Relaxed structures from a DFT study of interstitial H near the interface of amorphous HfO2 on amorphous InGaZnO4

They can include metastable forms and reference structures, such as a clean host or a free molecule. Learned potentials proposed many of the starting structures, and made any amorphous part.

A periodic cell (Ga20HHf40In20O160Zn20, charge +1), relaxed in r2SCAN:
261
Lattice="11 0 0 0 11 0 0 0 26.3517" pbc="T T T"
O 7.899 1.049 0.052
O 6.066 8.403 0.098
In 1.731 9.313 0.249
O 4.377 5.709 0.43
O 5.174 0.105 0.48
Ga 0.876 4.337 0.72
O 3.451 8.265 0.663
In 9.556 2.16 0.909
O 10.384 5.595 0.883
Zn 5.242 2.046 1.018
O 0.219 7.961 1.119
O 7.637 9.786 1.525
Zn 6.986 7.507 1.602
O 7.186 5.434 1.694
In 4.847 9.572 1.828
O 0.746 10.299 1.849
In 1.885 1.047 1.927
In 9.703 9.564 1.87
O 0.736 2.837 1.977
O 1.85 5.363 1.988
Zn 7.277 0.606 2.068
O 3.659 2.161 2.205
Ga 9.002 5.518 2.237
In 3.647 6.602 2.217
O 8.796 7.466 2.304
O 6.639 2.433 2.354
Ga 0.661 6.77 2.477
O 9.265 0.852 2.648
O 9.227 3.668 2.646
O 5.367 7.755 2.785
O 3.203 10.446 2.835
Zn 2.964 3.781 2.913
Zn 6.208 4.219 2.929
O 1.994 7.833 3.124
O 5.851 10.868 3.393
O 4.514 4.896 3.467
O 10.463 5.936 3.64
Ga 1.612 9.618 3.585
Zn 4.231 0.936 3.721
In 0.106 3.85 3.794
Zn 8.152 2.458 3.861
O 10.345 9.298 3.931
O 1.225 0.631 4.097
O 7.662 6.002 4.531
In 9.126 7.612 4.523
In 10.192 0.386 4.601
O 1.996 4.007 4.59
In 5.788 7.205 4.766
Ga 6.836 10.395 4.845
O 6.764 3.292 5.02
O 3.671 6.832 4.952
O 7.296 8.669 4.983
O 8.165 0.698 5.226
O 10.191 2.648 5.198
O 3.735 1.74 5.392
O 2.06 9.444 5.441
In 3.645 4.821 5.563
Ga 7.261 4.826 5.891
In 2.017 0.638 6.096
Zn 5.422 2.179 6.064
Ga 2.994 8.021 6.133
O 5.968 0.101 6.329
O 5.635 5.614 6.324
O 9.916 7.534 6.477
O 10.957 10.759 6.5
O 4.757 8.479 6.714
Zn 0.386 8.816 6.775
Ga 10.625 3.072 6.945
Ga 7.728 0.993 7.085
O 0.069 4.785 7.429
O 8.333 4.907 7.392
O 1.819 7.45 7.411
Ga 4.87 10.152 7.472
O 0.99 1.941 7.611
O 3.272 4.505 7.585
Ga 9.756 6.114 7.588
O 6.454 2.266 7.698
Zn 5.543 6.97 7.735
O 3.134 10.734 7.71
O 9.182 2.183 7.764
Zn 1.735 5.626 8.096
O 8.447 10.609 8.07
In 10.388 0.411 8.444
O 7.188 7.274 8.69
O 0.581 9.555 8.837
In 7.788 3.48 8.919
O 5.735 10.418 9.05
Zn 2.013 2.286 9.168
Ga 4.188 4.537 9.268
O 4.499 6.445 9.266
O 10.244 6.691 9.331
In 7.548 9.198 9.254
Ga 2.365 10.005 9.256
Zn 5.487 1.399 9.437
O 3.923 2.679 9.554
O 6.085 4.479 10.019
O 3.63 8.908 9.998
O 2.386 5.402 10.115
Ga 10.882 8.351 10.068
O 2.145 0.475 10.289
O 7.161 1.969 10.27
O 10.077 0.95 10.413
Ga 3.14 7.146 10.541
O 9.011 3.981 10.578
In 6.318 6.597 10.553
O 9.257 9.049 10.602
Ga 9.62 5.704 10.777
O 1.328 2.76 10.955
O 1.377 7.911 11.068
O 6.477 8.777 11.097
Ga 4.906 9.848 11.095
In 8.287 0.648 11.345
O 5.058 0.673 11.316
Zn 0.636 0.625 11.556
In 3.383 1.838 11.573
Ga 1.694 4.416 11.638
O 8.167 6.434 11.625
Zn 6.736 3.339 11.696
O 10.985 5.219 11.909
O 4.536 6.75 11.887
O 3.484 3.917 12.142
In 9.841 3.23 12.427
In 8.553 8.444 12.541
O 0.272 9.964 12.557
O 4.206 9.412 12.775
O 7.905 2.166 12.882
Ga 4.455 5.223 12.882
Ga 1.035 8.336 12.947
O 8.076 10.507 13.021
O 10.757 1.568 13.199
O 6.178 4.524 13.155
O 2.632 1.022 13.33
O 1.999 6.701 13.432
O 10.372 7.49 13.354
Zn 5.495 8.237 13.456
O 1.17 3.927 13.594
Zn 7.749 5.793 13.707
O 7.196 7.625 13.85
Zn 10.22 10.725 13.918
O 9.372 4.598 13.981
Hf 0.205 5.731 14.111
Zn 3.263 10.326 14.137
Hf 1.41 2.13 14.453
Hf 7.402 0.976 14.611
O 4.243 5.513 14.714
O 1.823 8.858 14.732
O 5.635 2.256 15.064
Hf 2.977 7.137 15.238
O 4.705 8.208 15.315
Hf 5.659 4.235 15.389
O 8.941 10.881 15.385
O 0.641 0.32 15.501
O 8.41 2.358 15.715
O 7.331 5.204 15.685
O 6.07 10.829 15.712
O 2.863 2.607 15.85
O 1.64 5.674 15.816
O 0.075 2.791 15.933
O 10.184 6.012 15.905
O 3.321 10.728 16.048
Hf 9.178 4.262 16.183
Hf 4.509 1.25 16.51
Hf 9.979 1.153 16.56
Hf 5.859 9.026 16.742
Hf 1.276 9.749 16.669
O 7.523 8.015 16.921
O 2.401 7.879 17.124
O 10.803 8.255 17.124
O 5.384 4.285 17.337
Hf 0.581 6.396 17.424
Hf 1.756 3.339 17.476
O 10.878 4.34 17.647
O 10.471 10.602 17.814
O 5.085 7.425 17.916
O 5.846 1.47 18.023
O 8.307 4.609 17.964
Hf 6.745 6.084 18.122
Hf 9.039 8.733 18.138
O 9.325 1.978 18.3
O 3.464 2.272 18.269
O 2.238 10.26 18.331
O 2.11 5.136 18.539
O 5.093 9.932 18.487
O 7.954 10.38 18.556
O 1.019 1.979 18.673
Hf 3.471 8.579 18.882
Hf 5.22 3.202 19.133
O 8.103 7.168 19.201
Hf 9.828 3.775 19.298
O 10.607 6.141 19.319
Hf 9.668 0.421 19.632
Hf 6.31 0.25 19.731
Hf 2.553 0.847 19.688
O 5.836 5.292 19.706
O 1.754 7.757 19.727
O 10 8.899 19.968
O 6.843 2.474 20.144
O 4.556 1.248 20.372
Hf 1.398 5.747 20.364
H 5.411 7.84 20.401
O 8.644 4.771 20.548
O 0.507 0.159 20.606
O 4.474 7.656 20.591
O 3.001 9.916 20.605
O 0.435 4.023 20.722
O 9.674 2.207 20.77
O 4.171 3.789 20.792
O 8.108 0.158 20.915
Hf 9.273 6.686 20.916
Hf 0.798 9.118 21.045
O 2.272 1.978 21.393
O 5.979 9.889 21.417
Hf 4.701 5.6 21.649
Hf 7.573 3.479 21.721
O 0.195 7.01 21.749
O 7.883 7.811 21.834
Hf 0.376 2.233 21.879
O 2.623 5.995 21.934
Hf 4.138 2.298 22.328
O 6.549 5.145 22.31
Hf 4.169 9.284 22.309
Hf 7.914 9.764 22.386
O 2.099 8.698 22.604
O 10.081 9.528 22.559
O 4.054 0.229 22.859
O 6.176 2.391 22.861
O 8.992 5.669 22.863
O 5.092 7.388 23.074
O 4.165 4.263 23.212
O 8.735 2.883 23.265
O 0.614 0.805 23.445
O 0.423 3.396 23.516
Hf 1.544 6.968 23.455
Hf 7.268 6.714 23.563
O 8.524 0.102 23.999
O 7.275 8.75 24.107
O 3.267 2.105 24.298
Hf 9.7 4.422 24.35
Hf 10.406 10.408 24.372
O 3.97 9.28 24.518
O 6.13 0.298 24.579
Hf 7.32 1.988 24.588
O 0.118 6.014 24.603
O 2.971 6.322 24.678
Hf 4.134 0.254 24.92
O 5.9 5.838 24.882
O 0.633 8.614 24.876
Hf 1.203 2.053 25.004
Hf 4.006 4.346 25.201
O 8.498 6.338 25.263
Hf 4.592 7.417 25.317
O 8.237 3.61 25.604
O 5.567 3.054 25.726
Hf 7.292 10.014 25.786
O 10.795 0.796 25.908
O 10.747 3.337 25.917
Hf 10.168 7.266 25.869
O 9.316 9.244 25.898
O 2.267 3.681 26.014
O 2.38 0.386 26.124
Zn 6.87 4.84 26.247

A periodic cell (Ga20HHf40In20O160Zn20, net moment 1 μB), relaxed in r2SCAN:
261
Lattice="11 0 0 0 11 0 0 0 26.3517" pbc="T T T"
O 7.927 1.091 0.031
O 6.059 8.428 0.098
In 1.708 9.317 0.279
O 4.372 5.768 0.447
O 5.167 0.136 0.507
Ga 0.789 4.336 0.73
O 3.44 8.285 0.696
O 10.313 5.588 0.87
In 9.6 2.1 0.965
Zn 5.227 2.079 1.055
O 0.191 7.958 1.125
O 7.627 9.819 1.501
Zn 6.957 7.492 1.592
O 7.162 5.428 1.651
In 4.846 9.594 1.853
In 9.681 9.564 1.893
O 0.726 10.301 1.865
In 1.874 1.046 1.958
O 0.674 2.817 1.969
O 1.808 5.367 1.971
Zn 7.267 0.624 2.068
O 3.633 2.173 2.226
Ga 8.96 5.517 2.251
In 3.626 6.616 2.269
O 8.767 7.477 2.282
O 6.635 2.434 2.376
Ga 0.642 6.78 2.487
O 9.264 0.81 2.66
O 9.202 3.665 2.666
O 5.364 7.769 2.789
Zn 2.941 3.796 2.921
Zn 6.207 4.231 2.934
O 3.192 10.449 2.855
O 1.976 7.839 3.129
O 4.499 4.904 3.442
O 5.844 10.876 3.401
O 10.435 5.948 3.635
Ga 1.594 9.623 3.608
Zn 4.224 0.945 3.742
In 0.082 3.861 3.81
Zn 8.135 2.467 3.898
O 10.348 9.291 3.942
O 1.216 0.631 4.106
O 7.658 6.005 4.494
In 9.123 7.617 4.532
In 10.185 0.386 4.624
O 1.975 4.039 4.587
In 5.787 7.231 4.777
O 3.665 6.829 4.94
Ga 6.832 10.412 4.857
O 6.735 3.319 5.015
O 7.305 8.687 4.983
O 8.155 0.724 5.226
O 10.185 2.643 5.208
O 3.717 1.762 5.398
O 2.059 9.44 5.453
In 3.66 4.809 5.566
Ga 7.265 4.846 5.881
In 2.017 0.647 6.112
Zn 5.399 2.21 6.084
Ga 2.998 8.014 6.137
O 5.961 0.116 6.335
O 5.646 5.644 6.319
O 9.925 7.544 6.479
O 10.964 10.76 6.507
O 4.763 8.485 6.705
Zn 0.398 8.817 6.789
Ga 10.63 3.079 6.954
Ga 7.723 1.01 7.095
O 0.08 4.792 7.428
O 8.344 4.92 7.375
O 1.833 7.449 7.426
Ga 4.876 10.155 7.479
O 0.994 1.949 7.627
O 3.284 4.508 7.594
Ga 9.768 6.122 7.588
O 6.449 2.284 7.7
Zn 5.563 6.987 7.739
O 3.143 10.742 7.717
O 9.183 2.192 7.768
Zn 1.745 5.622 8.101
O 8.454 10.617 8.059
In 10.396 0.418 8.445
O 7.216 7.28 8.686
O 0.601 9.562 8.845
In 7.797 3.501 8.91
O 5.744 10.419 9.06
Zn 2.012 2.296 9.193
Ga 4.201 4.543 9.27
O 4.518 6.457 9.268
O 10.275 6.694 9.33
In 7.572 9.204 9.259
Ga 2.381 10.017 9.264
Zn 5.493 1.41 9.436
O 3.927 2.689 9.578
O 6.094 4.487 10.028
O 3.646 8.918 10.007
O 2.417 5.399 10.134
Ga 10.909 8.351 10.072
O 7.181 1.972 10.245
O 2.169 0.485 10.306
O 10.11 0.953 10.413
In 6.346 6.6 10.547
Ga 3.163 7.153 10.54
O 9.041 3.981 10.569
O 9.284 9.049 10.61
Ga 9.647 5.702 10.767
O 1.327 2.773 10.98
O 1.403 7.904 11.073
O 6.494 8.765 11.101
Ga 4.936 9.862 11.085
In 8.305 0.632 11.308
O 5.087 0.688 11.322
Zn 0.655 0.601 11.562
In 3.405 1.841 11.594
O 8.199 6.435 11.624
Zn 6.771 3.321 11.677
Ga 1.711 4.427 11.656
O 0 5.234 11.923
O 4.564 6.76 11.895
O 3.484 3.912 12.197
In 9.887 3.217 12.409
In 8.584 8.435 12.544
O 0.306 9.939 12.565
O 7.954 2.162 12.842
O 4.251 9.432 12.774
Ga 4.486 5.229 12.87
Ga 1.082 8.321 12.955
O 8.061 10.489 12.992
O 6.223 4.526 13.131
O 10.749 1.521 13.188
O 2.625 1.01 13.33
O 2.033 6.681 13.423
O 10.405 7.498 13.39
Zn 5.538 8.239 13.429
O 1.129 3.905 13.613
Zn 7.786 5.78 13.682
O 7.229 7.597 13.856
Zn 10.256 10.68 13.931
O 9.357 4.587 13.997
Hf 0.221 5.735 14.123
Zn 3.33 10.342 14.152
Hf 7.406 0.931 14.53
Hf 1.379 2.09 14.451
O 4.294 5.475 14.718
O 1.91 8.848 14.738
O 5.626 2.158 14.8
Hf 3.044 7.118 15.224
Hf 5.689 4.119 15.286
O 4.75 8.233 15.293
O 8.942 10.813 15.36
O 0.653 0.289 15.518
O 8.338 2.311 15.703
O 6.099 10.831 15.7
O 7.274 5.2 15.82
O 1.655 5.697 15.779
O 2.782 2.552 15.861
O 10.956 2.731 15.873
O 10.19 5.974 15.929
O 3.366 10.776 16.064
Hf 9.28 4.154 16.164
Hf 9.942 1.083 16.546
Hf 4.588 1.332 16.453
Hf 5.908 9.036 16.725
Hf 1.411 9.751 16.678
O 7.652 8.084 16.819
O 5.103 3.557 17.041
O 2.533 7.817 17.134
O 10.92 8.243 17.083
Hf 0.64 6.36 17.421
Hf 1.824 3.272 17.529
O 10.976 4.282 17.602
Hf 7.114 6.207 17.777
O 5.29 7.295 17.775
O 10.541 10.583 17.816
O 8.462 4.588 17.937
O 5.851 1.261 18.043
Hf 9.178 8.807 18.071
O 9.37 1.96 18.284
O 3.443 2.114 18.32
O 2.319 10.191 18.368
O 2.19 5.081 18.491
O 8.022 10.401 18.509
O 5.189 9.71 18.564
O 1.021 1.948 18.738
Hf 3.594 8.313 18.932
Hf 5.243 3.009 19.09
O 5.94 5.088 19.076
O 8.31 7.168 19.071
Hf 9.96 3.75 19.299
H 5.163 5.663 19.254
O 10.706 6.051 19.32
Hf 9.747 0.412 19.641
O 1.625 7.789 19.62
Hf 6.35 0.112 19.732
Hf 2.594 0.744 19.687
O 10.017 8.978 19.942
O 6.905 2.453 20.125
O 3.927 6.731 20.202
Hf 1.581 5.814 20.332
O 4.619 1.196 20.39
O 8.699 4.732 20.503
O 0.62 0.11 20.612
O 3.173 9.728 20.597
O 9.808 2.168 20.739
O 0.55 4.054 20.711
O 4.381 3.826 20.8
O 8.148 0.117 20.894
Hf 9.333 6.637 20.863
Hf 0.809 9.077 21.025
O 2.353 1.978 21.38
O 5.998 9.84 21.439
Hf 7.52 3.545 21.682
O 0.186 7.05 21.725
O 7.963 7.795 21.792
Hf 0.467 2.284 21.865
Hf 4.492 5.652 21.886
O 6.483 5.244 22.147
O 2.408 5.793 22.164
Hf 4.165 2.309 22.336
Hf 4.178 9.353 22.362
Hf 7.955 9.732 22.363
O 2.102 8.688 22.614
O 10.097 9.525 22.559
O 8.947 5.623 22.82
O 4.082 0.266 22.895
O 6.188 2.44 22.882
O 4.976 7.439 22.924
O 8.765 2.862 23.151
O 4.099 4.211 23.298
O 0.625 0.815 23.444
O 0.432 3.402 23.53
Hf 7.261 6.721 23.497
Hf 1.47 6.991 23.505
O 8.526 0.099 23.98
O 7.207 8.753 24.057
O 3.233 2.086 24.329
Hf 9.679 4.401 24.297
Hf 10.423 10.404 24.363
Hf 7.401 1.956 24.514
O 6.127 0.335 24.602
O 0.047 6.022 24.612
O 3.961 9.317 24.563
O 2.933 6.384 24.722
O 5.838 5.91 24.806
O 0.605 8.627 24.904
Hf 4.129 0.295 24.978
Hf 1.183 2.044 25.014
O 8.441 6.395 25.208
Hf 3.931 4.376 25.282
O 8.129 3.674 25.426
Hf 4.556 7.462 25.366
O 5.477 3.146 25.814
Hf 7.287 10.026 25.774
O 10.801 0.765 25.909
O 10.665 3.315 25.913
Hf 10.103 7.268 25.886
O 9.281 9.245 25.865
O 2.196 3.694 26.037
O 2.371 0.388 26.163
Zn 6.787 4.848 26.199

A periodic cell (Ga20HHf40In20O160Zn20, charge -1), relaxed in r2SCAN:
261
Lattice="11 0 0 0 11 0 0 0 26.3517" pbc="T T T"
O 7.887 1.033 0.027
O 6.073 8.368 0.08
In 1.734 9.288 0.254
O 5.176 0.064 0.439
O 4.386 5.689 0.412
Ga 0.857 4.329 0.716
O 3.461 8.249 0.651
O 10.334 5.555 0.837
In 9.525 2.162 0.918
Zn 5.237 2.011 1.006
O 0.236 7.92 1.109
O 7.607 9.787 1.513
Zn 6.98 7.502 1.612
O 7.178 5.429 1.699
In 4.843 9.569 1.83
O 0.738 10.28 1.823
In 1.865 1.036 1.928
In 9.687 9.569 1.866
O 0.728 2.833 1.968
O 1.838 5.368 1.962
Zn 7.28 0.6 2.089
O 3.65 2.146 2.177
Ga 8.995 5.514 2.234
In 3.659 6.577 2.214
O 6.653 2.43 2.309
O 8.805 7.473 2.259
Ga 0.682 6.776 2.498
O 9.277 0.811 2.617
O 9.221 3.655 2.646
O 5.363 7.756 2.782
O 3.19 10.44 2.817
Zn 2.964 3.761 2.918
Zn 6.213 4.201 2.956
O 2.017 7.838 3.119
O 4.504 4.894 3.433
O 5.833 10.872 3.385
O 10.456 5.938 3.618
Ga 1.601 9.615 3.594
Zn 4.209 0.93 3.722
In 0.102 3.844 3.799
Zn 8.158 2.467 3.887
O 10.361 9.289 3.917
O 1.215 0.616 4.079
O 7.666 6.019 4.502
In 9.129 7.619 4.52
In 10.184 0.378 4.608
O 1.992 4.019 4.578
In 5.779 7.229 4.779
Ga 6.822 10.412 4.847
O 6.739 3.327 4.979
O 3.661 6.815 4.965
O 7.304 8.69 4.958
O 8.149 0.729 5.2
O 10.182 2.638 5.197
O 3.71 1.744 5.379
O 2.056 9.438 5.445
In 3.667 4.794 5.571
Ga 7.268 4.847 5.872
In 2.003 0.646 6.105
Zn 5.388 2.215 6.066
Ga 2.992 8.014 6.143
O 5.958 0.12 6.327
O 5.65 5.638 6.329
O 9.928 7.552 6.471
O 10.955 10.774 6.508
O 4.76 8.49 6.705
Zn 0.389 8.836 6.793
Ga 10.622 3.084 6.947
Ga 7.722 1.02 7.077
O 0.078 4.801 7.408
O 8.336 4.933 7.375
O 1.826 7.474 7.447
Ga 4.869 10.164 7.474
O 0.98 1.954 7.637
O 3.272 4.508 7.607
Ga 9.765 6.129 7.579
O 6.441 2.293 7.683
Zn 5.558 6.991 7.743
O 3.132 10.746 7.717
O 9.171 2.208 7.768
O 8.449 10.625 8.043
Zn 1.739 5.634 8.088
In 10.375 0.442 8.468
O 7.197 7.307 8.709
In 7.77 3.522 8.903
O 0.581 9.584 8.862
O 5.722 10.428 9.066
Zn 2.013 2.299 9.19
Ga 4.186 4.552 9.282
O 4.495 6.475 9.274
O 10.262 6.689 9.331
In 7.564 9.234 9.281
Ga 2.371 10.023 9.263
Zn 5.478 1.409 9.424
O 3.919 2.683 9.585
O 6.064 4.511 10.047
O 3.628 8.926 10.029
O 2.403 5.397 10.148
Ga 10.896 8.345 10.066
O 2.169 0.485 10.321
O 7.131 2.026 10.26
O 10.037 0.992 10.456
Ga 3.143 7.156 10.545
O 9.012 4 10.567
In 6.324 6.614 10.554
O 9.28 9.036 10.637
Ga 9.627 5.716 10.78
O 1.313 2.755 10.996
O 1.382 7.903 11.087
O 6.479 8.776 11.145
Ga 4.91 9.858 11.113
In 8.184 0.599 11.291
O 5.106 0.677 11.355
Zn 0.62 0.644 11.538
In 3.412 1.828 11.593
Zn 6.722 3.349 11.695
Ga 1.703 4.415 11.657
O 8.173 6.428 11.656
O 10.985 5.221 11.928
O 4.539 6.758 11.918
O 3.496 3.905 12.177
In 9.831 3.19 12.37
In 8.535 8.437 12.553
O 0.357 10.008 12.596
O 4.202 9.413 12.796
O 7.903 2.152 12.868
Ga 4.464 5.222 12.893
Ga 1.042 8.351 12.95
O 8.145 10.513 13.058
O 10.77 1.583 13.25
O 6.195 4.527 13.185
O 2.69 1.048 13.386
O 10.381 7.513 13.38
Zn 5.484 8.194 13.425
O 1.987 6.719 13.458
O 1.203 3.959 13.618
Zn 7.771 5.793 13.707
O 7.192 7.616 13.89
Zn 10.187 10.728 13.869
O 9.374 4.576 13.99
Hf 0.195 5.735 14.105
Zn 3.267 10.331 14.161
Hf 1.415 2.147 14.443
Hf 7.457 0.984 14.594
O 4.243 5.507 14.735
O 1.832 8.878 14.779
O 5.678 2.243 15.046
Hf 2.946 7.135 15.244
O 4.685 8.172 15.314
Hf 5.686 4.231 15.367
O 9.001 10.886 15.405
O 0.734 0.358 15.585
O 8.447 2.359 15.714
O 6.164 10.8 15.686
O 7.339 5.218 15.767
O 1.639 5.662 15.85
O 2.869 2.626 15.858
O 0.086 2.825 15.937
O 10.188 6.023 15.911
O 3.482 10.696 16.084
Hf 9.238 4.24 16.167
Hf 4.5 1.327 16.506
Hf 10.03 1.152 16.571
Hf 5.771 9.117 16.679
Hf 1.274 9.734 16.716
O 7.384 8.027 17.022
O 10.768 8.264 17.133
O 2.39 7.858 17.164
O 5.293 4.166 17.284
Hf 1.777 3.385 17.471
Hf 0.581 6.425 17.453
O 10.904 4.363 17.652
H 4.36 6.424 17.722
O 10.479 10.602 17.827
O 4.957 7.171 17.88
O 5.806 1.391 18.032
O 8.357 4.557 17.967
Hf 6.924 6.021 18.094
Hf 9.009 8.766 18.142
O 9.34 1.966 18.306
O 3.446 2.276 18.272
O 2.243 10.303 18.339
O 5.13 9.753 18.522
O 2.143 5.182 18.556
O 7.945 10.415 18.559
O 1.002 2.053 18.69
Hf 5.224 3.183 19.148
Hf 3.442 8.562 19.068
O 8.178 7.136 19.187
Hf 9.888 3.733 19.31
O 10.597 6.119 19.334
O 5.9 5.226 19.603
Hf 9.657 0.405 19.65
Hf 2.534 0.873 19.683
O 1.599 7.804 19.712
Hf 6.306 0.212 19.759
O 9.944 9.006 19.956
O 6.844 2.444 20.15
O 4.544 1.249 20.362
Hf 1.392 5.777 20.386
O 8.65 4.716 20.518
O 0.514 0.176 20.608
O 4.228 7.568 20.63
O 2.998 9.937 20.61
O 0.442 4.039 20.74
O 9.691 2.187 20.785
O 4.176 3.823 20.771
O 8.092 0.158 20.931
Hf 9.268 6.61 20.944
Hf 0.725 9.141 21.091
O 2.268 2.003 21.391
O 5.98 9.885 21.432
Hf 4.672 5.703 21.585
Hf 7.546 3.49 21.727
O 0.146 7.007 21.767
O 7.926 7.795 21.84
Hf 0.379 2.23 21.9
O 2.549 5.931 21.995
O 6.523 5.178 22.234
Hf 4.126 2.317 22.321
Hf 4.176 9.204 22.267
Hf 7.905 9.745 22.39
O 2.075 8.681 22.594
O 10.096 9.53 22.554
O 4.026 0.203 22.83
O 8.955 5.596 22.843
O 6.153 2.4 22.853
O 5.092 7.353 23.061
O 4.153 4.278 23.194
O 8.695 2.878 23.281
O 0.607 0.794 23.444
O 0.399 3.386 23.527
Hf 7.246 6.693 23.548
Hf 1.522 6.959 23.476
O 8.517 0.069 23.991
O 7.247 8.732 24.09
O 3.263 2.106 24.281
Hf 9.673 4.408 24.383
Hf 10.392 10.4 24.396
O 6.117 0.291 24.545
O 3.978 9.239 24.485
Hf 7.283 1.994 24.6
O 0.085 6.006 24.598
O 2.953 6.322 24.691
Hf 4.117 0.221 24.869
O 5.893 5.804 24.861
O 0.611 8.604 24.882
Hf 1.196 2.034 25.012
Hf 3.99 4.328 25.17
O 8.484 6.324 25.225
Hf 4.593 7.393 25.323
O 8.212 3.604 25.63
O 5.556 3.032 25.704
Hf 7.26 10.009 25.781
O 10.783 0.776 25.904
O 10.73 3.304 25.915
Hf 10.143 7.253 25.882
O 9.291 9.227 25.896
O 2.241 3.679 25.989
O 2.371 0.367 26.085
Zn 6.822 4.824 26.271
